Relaxed structures from a DFT study of these cases:
- bis(cyclopentadienyl)ruthenium adsorbed on a full inhibitor layer of aniline (bound by aniline → C6H6N* + ½ H2; 4.5 per nm²) on bare TiN(100)
- the reaction RuCp2 → C10H9Ru* + H* (by C-H scission, on the surface's metal atoms; RuCp2 = bis(cyclopentadienyl)ruthenium) at a full inhibitor layer of aniline (bound by aniline → C6H6N* + ½ H2; 4.5 per nm²) on bare TiN(100)
- the reaction RuCp2 → C10H9Ru* + H* (by C-H scission, with the H going to the surface's N; RuCp2 = bis(cyclopentadienyl)ruthenium) at a full inhibitor layer of aniline (bound by aniline → C6H6N* + ½ H2; 4.5 per nm²) on bare TiN(100)
- the reaction [C6H6N]* + RuCp2 → C5H5* + [C6H6N]Ru(C5H5) (RuCp2 = bis(cyclopentadienyl)ruthenium) at a full inhibitor layer of aniline (bound by aniline → C6H6N* + ½ H2; 4.5 per nm²) on bare TiN(100)
- bis(cyclopentadienyl)ruthenium adsorbed on a full inhibitor layer of aniline (bound by aniline → C6H6N* + ½ H2; 4.5 per nm²), less one molecule per cell, on bare TiN(100)
- the reaction RuCp2 → C10H9Ru* + H* (by C-H scission, on the surface's metal atoms; RuCp2 = bis(cyclopentadienyl)ruthenium) at a full inhibitor layer of aniline (bound by aniline → C6H6N* + ½ H2; 4.5 per nm²), less one molecule per cell, on bare TiN(100)
- the reaction RuCp2 → C10H9Ru* + H* (by C-H scission, with the H going to the surface's N; RuCp2 = bis(cyclopentadienyl)ruthenium) at a full inhibitor layer of aniline (bound by aniline → C6H6N* + ½ H2; 4.5 per nm²), less one molecule per cell, on bare TiN(100)
- the reaction [C6H6N]* + RuCp2 → C5H5* + [C6H6N]Ru(C5H5) (RuCp2 = bis(cyclopentadienyl)ruthenium) at a full inhibitor layer of aniline (bound by aniline → C6H6N* + ½ H2; 4.5 per nm²), less one molecule per cell, on bare TiN(100)

They can include metastable forms and reference structures, such as a clean host or a free molecule. Learned potentials proposed many of the starting structures, and made any amorphous part.

A slab (C58H58N88RuTi80), relaxed in r2SCAN+rVV10 with the first 80 atoms held:
285
Lattice="13.3585 0 0 0 13.3585 0 0 0 30" pbc="T T F"
N 0 0 6
N 6.679 0 6
Ti 4.676 0.668 6
Ti 11.355 0.668 6
N 2.672 1.336 6
N 9.351 1.336 6
Ti 0.668 2.004 6
Ti 7.347 2.004 6
N 5.343 2.672 6
N 12.023 2.672 6
Ti 3.34 3.34 6
Ti 10.019 3.34 6
N 1.336 4.008 6
N 8.015 4.008 6
Ti 6.011 4.676 6
Ti 12.691 4.676 6
N 4.008 5.343 6
N 10.687 5.343 6
Ti 2.004 6.011 6
Ti 8.683 6.011 6
N 0 6.679 6
N 6.679 6.679 6
Ti 4.676 7.347 6
Ti 11.355 7.347 6
N 2.672 8.015 6
N 9.351 8.015 6
Ti 0.668 8.683 6
Ti 7.347 8.683 6
N 5.343 9.351 6
N 12.023 9.351 6
Ti 3.34 10.019 6
Ti 10.019 10.019 6
N 1.336 10.687 6
N 8.015 10.687 6
Ti 6.011 11.355 6
Ti 12.691 11.355 6
N 4.008 12.023 6
N 10.687 12.023 6
Ti 2.004 12.691 6
Ti 8.683 12.691 6
Ti 0 0 8.112
Ti 6.679 0 8.112
N 4.676 0.668 8.112
N 11.355 0.668 8.112
Ti 2.672 1.336 8.112
Ti 9.351 1.336 8.112
N 0.668 2.004 8.112
N 7.347 2.004 8.112
Ti 5.343 2.672 8.112
Ti 12.023 2.672 8.112
N 3.34 3.34 8.112
N 10.019 3.34 8.112
Ti 1.336 4.008 8.112
Ti 8.015 4.008 8.112
N 6.011 4.676 8.112
N 12.691 4.676 8.112
Ti 4.008 5.343 8.112
Ti 10.687 5.343 8.112
N 2.004 6.011 8.112
N 8.683 6.011 8.112
Ti 0 6.679 8.112
Ti 6.679 6.679 8.112
N 4.676 7.347 8.112
N 11.355 7.347 8.112
Ti 2.672 8.015 8.112
Ti 9.351 8.015 8.112
N 0.668 8.683 8.112
N 7.347 8.683 8.112
Ti 5.343 9.351 8.112
Ti 12.023 9.351 8.112
N 3.34 10.019 8.112
N 10.019 10.019 8.112
Ti 1.336 10.687 8.112
Ti 8.015 10.687 8.112
N 6.011 11.355 8.112
N 12.691 11.355 8.112
Ti 4.008 12.023 8.112
Ti 10.687 12.023 8.112
N 2.004 12.691 8.112
N 8.683 12.691 8.112
Ti 4.7 0.651 10.222
Ti 11.379 0.652 10.221
N 2.678 1.329 10.237
N 9.357 1.33 10.238
Ti 0.67 2.003 10.231
Ti 7.349 2.002 10.231
N 5.338 2.677 10.241
N 12.017 2.678 10.242
Ti 3.311 3.354 10.222
Ti 9.99 3.354 10.222
Ti 6.056 4.686 10.228
Ti 12.736 4.686 10.23
N 4.007 5.343 10.249
N 10.687 5.343 10.249
Ti 1.96 6.004 10.221
Ti 8.64 6.006 10.221
Ti 4.699 7.331 10.221
Ti 11.378 7.331 10.223
N 2.678 8.009 10.238
N 9.357 8.009 10.237
Ti 0.67 8.682 10.231
Ti 7.35 8.682 10.232
N 5.338 9.357 10.242
N 12.017 9.357 10.241
Ti 3.311 10.033 10.223
Ti 9.99 10.032 10.222
Ti 6.056 11.366 10.23
Ti 12.736 11.365 10.229
N 4.008 12.022 10.249
N 10.687 12.022 10.248
Ti 1.961 12.684 10.221
Ti 8.639 12.684 10.221
N 6.677 0.006 10.26
N 13.356 0.006 10.259
N 1.339 4.001 10.255
N 8.018 4.002 10.254
N 6.676 6.686 10.258
N 13.355 6.685 10.259
N 1.338 10.681 10.255
N 8.018 10.681 10.255
Ti 2.663 1.341 12.225
Ti 9.343 1.341 12.224
Ti 5.353 2.663 12.224
Ti 12.032 2.664 12.225
Ti 4 5.345 12.238
Ti 10.68 5.346 12.238
Ti 2.664 8.02 12.225
Ti 9.338 8.02 12.23
Ti 5.353 9.343 12.225
Ti 12.032 9.343 12.223
Ti 4.002 12.024 12.238
Ti 10.682 12.026 12.236
N 4.647 0.668 12.329
N 11.325 0.669 12.327
N 0.672 2.006 12.329
N 7.35 2.005 12.332
N 3.362 3.331 12.334
N 10.04 3.332 12.335
N 6.004 4.678 12.339
N 12.685 4.679 12.344
N 2.016 6.015 12.325
N 8.693 6.016 12.324
N 4.645 7.348 12.326
N 11.325 7.348 12.327
N 0.671 8.685 12.332
N 7.349 8.686 12.332
N 3.361 10.011 12.336
N 10.042 10.013 12.328
N 6.006 11.359 12.344
N 12.684 11.358 12.343
N 2.016 12.695 12.325
N 8.695 12.696 12.325
Ti 1.371 4.001 12.536
Ti 8.049 4.003 12.532
Ti 6.648 6.667 12.52
Ti 13.33 6.666 12.525
Ti 1.37 10.681 12.537
Ti 8.051 10.686 12.528
Ti 6.651 13.348 12.529
Ti 13.329 13.347 12.52
H 2.899 1.759 14.434
H 9.694 8.517 14.359
N 6.597 0.171 14.5
N 13.273 0.18 14.488
H 9.544 1.771 14.45
N 1.444 4.031 14.5
N 8.113 4.056 14.492
N 6.573 6.843 14.486
N 13.271 6.851 14.492
H 2.855 8.436 14.451
N 1.431 10.724 14.5
N 8.136 10.71 14.494
H 5.161 4.558 14.61
H 11.865 4.567 14.627
H 5.13 11.282 14.612
H 11.793 11.297 14.637
H 0.485 0.978 14.763
H 7.161 0.972 14.782
H 1.05 4.913 14.825
H 7.72 4.943 14.803
H 7.132 7.646 14.773
H 0.462 7.662 14.771
H 1.04 11.61 14.817
H 7.732 11.575 14.848
C 9.211 8.687 15.32
C 2.504 2.034 15.411
C 9.166 2.068 15.428
C 2.46 8.719 15.426
C 5.206 5.115 15.541
C 8.467 9.868 15.521
C 1.789 3.239 15.562
C 8.457 3.278 15.565
C 11.922 5.12 15.561
C 5.92 6.329 15.585
C 12.639 6.332 15.601
C 1.758 9.932 15.569
C 5.222 11.811 15.556
C 11.878 11.849 15.569
C 5.977 13 15.61
C 12.635 13.038 15.601
H 10.052 6.905 16.156
H 3.383 0.313 16.331
H 10.045 0.362 16.371
H 3.296 6.982 16.354
C 9.494 7.81 16.358
C 2.838 1.234 16.495
C 9.505 1.288 16.523
C 2.768 7.914 16.513
H 4.184 3.599 16.647
H 4.155 10.314 16.647
H 10.881 3.616 16.668
C 4.677 4.56 16.698
C 11.387 4.571 16.718
H 10.801 10.38 16.689
C 4.693 11.25 16.711
C 11.343 11.316 16.735
C 12.778 0.33 16.844
C 6.01 6.986 16.828
C 12.745 6.986 16.845
C 6.132 0.258 16.869
H 6.687 1.187 16.931
H 13.33 1.262 16.884
C 1.452 3.613 16.883
C 8.122 3.674 16.879
H 6.521 7.94 16.874
H 13.267 7.935 16.893
C 8.084 10.157 16.851
C 1.412 10.313 16.885
H 0.92 4.546 17.04
H 7.589 4.608 17.022
H 7.536 11.073 17.047
H 0.889 11.251 17.036
C 9.085 8.105 17.651
C 2.492 1.624 17.783
C 9.167 1.701 17.806
C 2.412 8.308 17.797
C 4.804 5.207 17.923
C 11.521 5.219 17.942
C 8.4 9.297 17.889
C 4.874 11.861 17.947
C 1.804 2.823 17.963
C 8.476 2.901 17.97
C 5.469 6.43 17.973
C 12.2 6.434 17.992
C 1.74 9.518 17.969
C 11.518 11.957 17.958
C 5.595 13.052 18.013
C 12.236 13.151 17.997
H 9.308 7.417 18.456
H 2.757 0.999 18.627
H 2.652 7.677 18.644
H 9.432 1.094 18.661
H 4.39 4.759 18.818
H 11.101 4.779 18.838
H 4.456 11.413 18.841
H 12.377 0.314 18.938
H 5.564 6.963 18.913
H 12.306 6.962 18.934
H 8.11 9.557 18.901
H 11.098 11.536 18.863
H 5.747 0.188 18.966
H 1.532 3.149 18.961
H 8.204 3.238 18.965
H 1.457 9.845 18.964
H 8.689 12.11 19.023
H 10.932 9.219 19.411
C 8.59 12.151 20.097
C 10.796 9.276 20.48
H 6.789 10.882 20.485
H 10.281 0.127 20.714
H 9.016 7.961 20.83
C 7.586 11.497 20.874
C 9.431 12.882 20.992
H 12.451 10.631 21.135
C 9.777 8.612 21.231
C 11.599 10.022 21.395
Ru 9.553 10.767 21.484
C 7.805 11.822 22.247
C 8.945 12.68 22.321
C 9.954 8.945 22.609
C 11.08 9.817 22.71
H 7.209 11.487 23.081
H 9.362 13.105 23.22
H 9.347 8.594 23.428
H 11.473 10.242 23.62

A slab (C58H58N88RuTi80), relaxed in r2SCAN+rVV10 with the first 80 atoms held:
285
Lattice="13.3585 0 0 0 13.3585 0 0 0 30" pbc="T T F"
N 0 0 6
N 6.679 0 6
Ti 4.676 0.668 6
Ti 11.355 0.668 6
N 2.672 1.336 6
N 9.351 1.336 6
Ti 0.668 2.004 6
Ti 7.347 2.004 6
N 5.343 2.672 6
N 12.023 2.672 6
Ti 3.34 3.34 6
Ti 10.019 3.34 6
N 1.336 4.008 6
N 8.015 4.008 6
Ti 6.011 4.676 6
Ti 12.691 4.676 6
N 4.008 5.343 6
N 10.687 5.343 6
Ti 2.004 6.011 6
Ti 8.683 6.011 6
N 0 6.679 6
N 6.679 6.679 6
Ti 4.676 7.347 6
Ti 11.355 7.347 6
N 2.672 8.015 6
N 9.351 8.015 6
Ti 0.668 8.683 6
Ti 7.347 8.683 6
N 5.343 9.351 6
N 12.023 9.351 6
Ti 3.34 10.019 6
Ti 10.019 10.019 6
N 1.336 10.687 6
N 8.015 10.687 6
Ti 6.011 11.355 6
Ti 12.691 11.355 6
N 4.008 12.023 6
N 10.687 12.023 6
Ti 2.004 12.691 6
Ti 8.683 12.691 6
Ti 0 0 8.112
Ti 6.679 0 8.112
N 4.676 0.668 8.112
N 11.355 0.668 8.112
Ti 2.672 1.336 8.112
Ti 9.351 1.336 8.112
N 0.668 2.004 8.112
N 7.347 2.004 8.112
Ti 5.343 2.672 8.112
Ti 12.023 2.672 8.112
N 3.34 3.34 8.112
N 10.019 3.34 8.112
Ti 1.336 4.008 8.112
Ti 8.015 4.008 8.112
N 6.011 4.676 8.112
N 12.691 4.676 8.112
Ti 4.008 5.343 8.112
Ti 10.687 5.343 8.112
N 2.004 6.011 8.112
N 8.683 6.011 8.112
Ti 0 6.679 8.112
Ti 6.679 6.679 8.112
N 4.676 7.347 8.112
N 11.355 7.347 8.112
Ti 2.672 8.015 8.112
Ti 9.351 8.015 8.112
N 0.668 8.683 8.112
N 7.347 8.683 8.112
Ti 5.343 9.351 8.112
Ti 12.023 9.351 8.112
N 3.34 10.019 8.112
N 10.019 10.019 8.112
Ti 1.336 10.687 8.112
Ti 8.015 10.687 8.112
N 6.011 11.355 8.112
N 12.691 11.355 8.112
Ti 4.008 12.023 8.112
Ti 10.687 12.023 8.112
N 2.004 12.691 8.112
N 8.683 12.691 8.112
Ti 4.7 0.651 10.223
Ti 11.38 0.651 10.222
N 2.678 1.329 10.238
N 9.358 1.33 10.238
Ti 0.67 2.003 10.233
Ti 7.35 2.004 10.232
N 5.338 2.678 10.242
N 12.017 2.678 10.243
Ti 3.311 3.355 10.224
Ti 9.99 3.355 10.224
Ti 6.057 4.687 10.231
Ti 12.735 4.687 10.231
Ti 1.961 6.004 10.223
Ti 8.64 6.005 10.223
Ti 4.701 7.33 10.223
Ti 11.379 7.331 10.223
N 2.678 8.009 10.24
N 9.357 8.009 10.239
Ti 0.67 8.682 10.233
Ti 7.349 8.681 10.233
N 5.337 9.357 10.243
N 12.017 9.357 10.243
Ti 3.31 10.034 10.225
Ti 9.99 10.034 10.225
Ti 6.056 11.365 10.23
Ti 12.736 11.366 10.231
N 10.687 12.022 10.25
Ti 1.961 12.683 10.223
Ti 8.641 12.683 10.222
N 6.677 0.006 10.258
N 13.357 0.006 10.259
N 1.338 4.002 10.255
N 8.018 4.002 10.255
N 4.008 5.343 10.25
N 10.687 5.344 10.25
N 6.677 6.685 10.26
N 13.357 6.686 10.26
N 1.338 10.681 10.256
N 8.017 10.68 10.255
N 4.007 12.022 10.251
Ti 2.663 1.342 12.225
Ti 9.343 1.342 12.225
Ti 5.354 2.662 12.223
Ti 12.032 2.663 12.225
Ti 4.002 5.345 12.24
Ti 10.682 5.346 12.24
Ti 2.664 8.021 12.226
Ti 9.342 8.021 12.227
Ti 5.353 9.342 12.225
Ti 12.032 9.343 12.225
Ti 4.002 12.025 12.24
Ti 10.681 12.025 12.239
N 4.646 0.669 12.327
N 11.325 0.669 12.326
N 0.671 2.006 12.33
N 7.352 2.007 12.328
N 3.361 3.331 12.335
N 10.041 3.332 12.336
N 6.007 4.679 12.339
N 12.684 4.679 12.341
N 2.016 6.015 12.325
N 8.694 6.016 12.326
N 4.646 7.348 12.328
N 11.326 7.349 12.328
N 0.672 8.685 12.331
N 7.35 8.684 12.331
N 3.36 10.011 12.339
N 10.04 10.011 12.336
N 6.005 11.357 12.341
N 12.685 11.358 12.341
N 2.015 12.695 12.325
N 8.695 12.695 12.323
Ti 1.369 4.003 12.534
Ti 8.049 4.002 12.537
Ti 6.65 6.669 12.523
Ti 13.33 6.669 12.519
Ti 1.369 10.681 12.539
Ti 8.048 10.682 12.532
Ti 6.652 13.346 12.511
Ti 13.328 13.347 12.519
H 2.839 1.743 14.436
H 9.537 1.747 14.449
H 9.572 8.451 14.425
N 6.595 0.181 14.477
N 13.254 0.173 14.486
N 1.427 4.04 14.497
N 8.112 4.038 14.501
N 6.582 6.849 14.494
N 13.274 6.859 14.489
H 2.87 8.442 14.458
N 1.424 10.718 14.504
N 8.105 10.715 14.496
H 5.123 4.598 14.569
H 11.804 4.611 14.611
H 5.161 11.271 14.637
H 11.805 11.27 14.608
H 0.457 0.973 14.772
H 7.156 0.985 14.752
H 1.041 4.926 14.818
H 7.718 4.922 14.821
H 7.147 7.644 14.789
H 0.479 7.659 14.771
H 1.018 11.598 14.82
H 7.704 11.593 14.822
C 2.443 2.023 15.411
C 9.142 2.031 15.424
C 2.488 8.734 15.436
C 9.165 8.715 15.4
C 5.192 5.124 15.517
C 11.885 5.153 15.549
C 11.868 11.821 15.542
C 1.748 3.24 15.561
C 8.44 3.244 15.569
C 5.939 6.317 15.59
C 12.637 6.344 15.597
C 1.771 9.939 15.576
C 8.443 9.916 15.555
C 5.208 11.846 15.557
C 12.605 13.021 15.589
C 5.939 13.05 15.583
H 3.276 0.28 16.328
H 9.982 0.295 16.35
H 10.042 6.989 16.312
H 3.37 7.024 16.372
C 2.752 1.213 16.494
C 9.454 1.227 16.511
C 2.829 7.949 16.529
C 9.496 7.909 16.481
H 4.13 3.604 16.58
H 10.82 3.661 16.65
H 10.813 10.323 16.644
C 4.654 4.547 16.659
C 11.351 4.602 16.706
H 4.139 10.377 16.684
C 4.653 11.328 16.721
C 11.33 11.272 16.699
C 12.719 0.31 16.836
C 6.037 0.373 16.813
H 6.572 1.315 16.848
C 12.778 6.977 16.848
H 13.256 1.25 16.888
C 1.41 3.619 16.88
C 8.097 3.625 16.886
C 6.067 6.927 16.855
H 6.616 7.859 16.932
H 13.332 7.908 16.904
C 1.434 10.327 16.893
C 8.094 10.278 16.876
H 0.898 4.562 17.036
H 7.576 4.564 17.038
H 7.55 11.205 17.034
H 0.897 11.258 17.041
C 2.403 1.605 17.781
C 9.104 1.623 17.797
C 9.143 8.291 17.77
C 2.492 8.355 17.815
C 4.808 5.152 17.902
C 11.518 5.229 17.937
C 11.474 11.912 17.925
C 4.776 12.004 17.93
C 1.74 2.819 17.96
C 8.432 2.833 17.97
C 5.515 6.349 17.986
C 12.232 6.424 17.994
C 8.448 9.486 17.954
C 1.797 9.553 17.982
C 12.169 13.118 17.98
C 5.468 13.212 17.961
H 2.647 0.972 18.625
H 9.355 0.998 18.646
H 9.411 7.664 18.612
H 2.769 7.747 18.667
H 4.384 4.694 18.787
H 11.1 4.786 18.833
H 11.051 11.473 18.82
H 4.341 11.594 18.833
H 12.282 0.283 18.924
H 5.565 0.405 18.89
H 5.633 6.843 18.944
H 12.369 6.936 18.94
H 1.467 3.147 18.957
H 8.156 3.163 18.966
H 8.162 9.803 18.952
H 1.527 9.889 18.977
H 5.578 9.437 19.11
H 7.828 12.302 19.356
C 5.636 9.308 20.181
H 7.391 7.938 20.434
C 7.867 12.171 20.427
H 9.611 10.794 20.72
C 6.597 8.516 20.884
H 3.924 10.542 20.937
C 4.763 9.895 21.147
C 8.809 11.375 21.15
H 6.16 0.073 21.153
C 6.981 12.768 21.378
Ru 6.802 10.596 21.504
C 6.318 8.616 22.282
C 5.185 9.47 22.444
C 8.506 11.48 22.542
C 7.376 12.342 22.683
H 6.866 8.129 23.075
H 9.04 10.997 23.346
H 4.725 9.742 23.382
H 6.906 12.625 23.612

A slab (C52H52N87RuTi80), relaxed in r2SCAN+rVV10 with the first 80 atoms held:
272
Lattice="13.3585 0 0 0 13.3585 0 0 0 30" pbc="T T F"
N 0 0 6
N 6.679 0 6
Ti 4.676 0.668 6
Ti 11.355 0.668 6
N 2.672 1.336 6
N 9.351 1.336 6
Ti 0.668 2.004 6
Ti 7.347 2.004 6
N 5.343 2.672 6
N 12.023 2.672 6
Ti 3.34 3.34 6
Ti 10.019 3.34 6
N 1.336 4.008 6
N 8.015 4.008 6
Ti 6.011 4.676 6
Ti 12.691 4.676 6
N 4.008 5.343 6
N 10.687 5.343 6
Ti 2.004 6.011 6
Ti 8.683 6.011 6
N 0 6.679 6
N 6.679 6.679 6
Ti 4.676 7.347 6
Ti 11.355 7.347 6
N 2.672 8.015 6
N 9.351 8.015 6
Ti 0.668 8.683 6
Ti 7.347 8.683 6
N 5.343 9.351 6
N 12.023 9.351 6
Ti 3.34 10.019 6
Ti 10.019 10.019 6
N 1.336 10.687 6
N 8.015 10.687 6
Ti 6.011 11.355 6
Ti 12.691 11.355 6
N 4.008 12.023 6
N 10.687 12.023 6
Ti 2.004 12.691 6
Ti 8.683 12.691 6
Ti 0 0 8.112
Ti 6.679 0 8.112
N 4.676 0.668 8.112
N 11.355 0.668 8.112
Ti 2.672 1.336 8.112
Ti 9.351 1.336 8.112
N 0.668 2.004 8.112
N 7.347 2.004 8.112
Ti 5.343 2.672 8.112
Ti 12.023 2.672 8.112
N 3.34 3.34 8.112
N 10.019 3.34 8.112
Ti 1.336 4.008 8.112
Ti 8.015 4.008 8.112
N 6.011 4.676 8.112
N 12.691 4.676 8.112
Ti 4.008 5.343 8.112
Ti 10.687 5.343 8.112
N 2.004 6.011 8.112
N 8.683 6.011 8.112
Ti 0 6.679 8.112
Ti 6.679 6.679 8.112
N 4.676 7.347 8.112
N 11.355 7.347 8.112
Ti 2.672 8.015 8.112
Ti 9.351 8.015 8.112
N 0.668 8.683 8.112
N 7.347 8.683 8.112
Ti 5.343 9.351 8.112
Ti 12.023 9.351 8.112
N 3.34 10.019 8.112
N 10.019 10.019 8.112
Ti 1.336 10.687 8.112
Ti 8.015 10.687 8.112
N 6.011 11.355 8.112
N 12.691 11.355 8.112
Ti 4.008 12.023 8.112
Ti 10.687 12.023 8.112
N 2.004 12.691 8.112
N 8.683 12.691 8.112
N -0.001 0.003 10.24
Ti 4.688 0.66 10.225
Ti 11.349 0.66 10.21
N 2.675 1.33 10.236
N 9.353 1.333 10.243
Ti 0.681 2.025 10.221
Ti 7.356 2 10.243
N 5.339 2.678 10.243
N 12.017 2.679 10.241
Ti 3.314 3.353 10.226
Ti 9.989 3.354 10.233
Ti 6.048 4.682 10.225
Ti 12.728 4.688 10.229
N 4.006 5.345 10.242
N 10.684 5.345 10.245
Ti 1.963 6.004 10.227
Ti 8.638 6.005 10.225
Ti 4.709 7.329 10.219
Ti 11.382 7.336 10.223
N 2.681 8.009 10.248
N 9.358 8.008 10.237
Ti 0.67 8.68 10.233
Ti 7.354 8.682 10.223
N 12.016 9.35 10.241
N 5.339 9.358 10.241
Ti 3.307 10.036 10.231
Ti 9.993 10.039 10.222
Ti 12.731 11.332 10.232
Ti 6.055 11.37 10.23
N 4.015 12.021 10.241
N 10.692 12.021 10.247
Ti 1.992 12.673 10.223
Ti 8.651 12.687 10.228
N 6.677 0.01 10.26
N 1.337 4.008 10.255
N 8.014 4.003 10.263
N -0.001 6.685 10.262
N 6.679 6.683 10.259
N 1.338 10.679 10.261
N 8.019 10.684 10.253
Ti 2.645 1.342 12.247
Ti 12.033 2.649 12.234
Ti 5.339 2.67 12.228
Ti 10.682 5.346 12.228
Ti 4.003 5.361 12.245
Ti 2.676 8.027 12.235
Ti 9.337 8.022 12.222
Ti 5.363 9.347 12.22
Ti 12.029 9.347 12.232
Ti 3.993 12.028 12.231
Ti 13.355 13.345 12.24
N 4.647 0.669 12.327
N 11.364 0.667 12.279
Ti 9.376 1.339 12.261
N 0.659 1.987 12.331
N 7.347 2.003 12.346
N 3.356 3.338 12.332
N 10.035 3.346 12.348
N 5.997 4.667 12.335
N 12.683 4.679 12.34
N 2.015 6.018 12.331
N 8.693 6.03 12.349
N 11.333 7.346 12.335
N 4.663 7.358 12.312
N 0.67 8.678 12.331
N 7.355 8.692 12.311
N 10.042 10.011 12.338
N 6.013 11.359 12.335
Ti 10.701 12.037 12.255
N 2.006 12.697 12.338
N 8.691 12.689 12.305
N 3.361 10.019 12.364
N 12.692 11.351 12.371
Ti 1.36 3.992 12.499
Ti 8.002 3.995 12.524
Ti 6.644 6.673 12.535
Ti 13.342 6.665 12.511
Ti 8.058 10.684 12.509
Ti 6.658 13.352 12.482
Ti 1.324 10.681 12.557
H 3.083 1.805 14.286
H 9.578 8.409 14.415
N 6.596 0.186 14.494
N 1.353 3.874 14.479
N 8.062 4.082 14.512
H 11.63 4.724 14.517
H 4.193 5.348 14.482
N 13.323 6.811 14.512
N 6.446 6.861 14.482
N 1.473 10.656 14.541
N 8.124 10.693 14.491
H 5.248 11.248 14.48
H 5.671 2.822 14.637
H 12.257 9.88 14.723
H 7.004 1.072 14.782
H 8.877 4.629 14.782
H 0.567 7.573 14.817
H 2.428 10.899 14.797
H 7.672 11.538 14.832
H 8.773 13.321 14.849
C 9.803 0.264 14.946
H 9.678 2.502 14.931
H 0.845 4.656 14.883
H 7.267 7.31 14.891
C 10.294 1.613 14.994
C 2.402 1.777 15.139
C 10.922 12.737 15.084
C 12.106 0.176 15.236
C 11.719 1.554 15.171
C 4.214 6.177 15.195
H 10.86 11.66 15.156
H 12.387 2.397 15.29
C 1.614 2.917 15.417
C 5.403 6.912 15.372
C 9.145 8.666 15.38
C 5.268 11.744 15.444
H 13.109 13.161 15.411
C 5.968 3.355 15.54
C 11.766 5.203 15.485
C 8.466 9.891 15.542
C 7.209 4.013 15.589
C 12.666 6.288 15.592
C 5.972 12.961 15.567
C 12.751 10.07 15.675
C 0.736 10.482 15.688
H 3.202 13.272 15.823
H 2.265 5.698 15.921
C 2.572 0.761 16.07
C 3.15 6.298 16.079
H 9.943 6.901 16.277
H 4.235 10.158 16.422
H 10.494 3.809 16.504
C 5.487 7.716 16.527
C 9.4 7.821 16.45
H 4.163 2.829 16.557
C 5.114 3.339 16.633
C 11.151 4.665 16.609
C 4.718 11.119 16.551
C 1.101 3.023 16.731
H 6.402 8.27 16.707
C 7.554 4.627 16.812
H 10.996 9.623 16.801
C 6.06 0.165 16.859
Ru 10.726 0.618 16.872
H 8.497 5.159 16.878
C 12.904 6.792 16.892
C 12.031 9.925 16.85
C 8.145 10.259 16.87
H 6.59 1.103 16.982
H 0.533 3.91 16.997
H 0.231 7.625 17.004
C 1.313 10.72 16.954
H 2.337 11.066 16.997
H 7.653 11.212 17.039
C 3.243 7.127 17.19
C 2.003 0.86 17.333
C 4.433 7.812 17.417
C 1.299 2.018 17.66
C 9.018 8.176 17.739
C 5.467 3.966 17.821
C 4.805 11.693 17.815
C 6.699 4.608 17.899
C 11.385 5.192 17.874
H 2.417 7.203 17.887
C 8.412 9.417 17.936
C 12.271 6.261 18
C 5.477 12.906 17.952
H 2.145 0.071 18.059
C 12.626 10.143 18.087
C 0.599 10.544 18.125
H 4.543 8.438 18.296
H 8.295 0.005 18.36
C 9.321 0.303 18.507
H 9.21 2.539 18.451
C 9.81 1.645 18.555
H 9.222 7.514 18.57
H 10.39 11.703 18.639
C 11.225 1.59 18.747
H 0.897 2.138 18.66
H 4.785 3.962 18.663
H 10.89 4.776 18.744
H 4.366 11.202 18.676
C 10.432 12.781 18.666
C 11.611 0.215 18.813
H 11.887 2.441 18.8
H 6.992 5.119 18.81
H 5.553 0.02 18.926
H 8.13 9.731 18.936
H 12.617 13.196 18.92
H 12.472 6.691 18.975
H 12.06 10 18.999
H 1.088 10.731 19.076
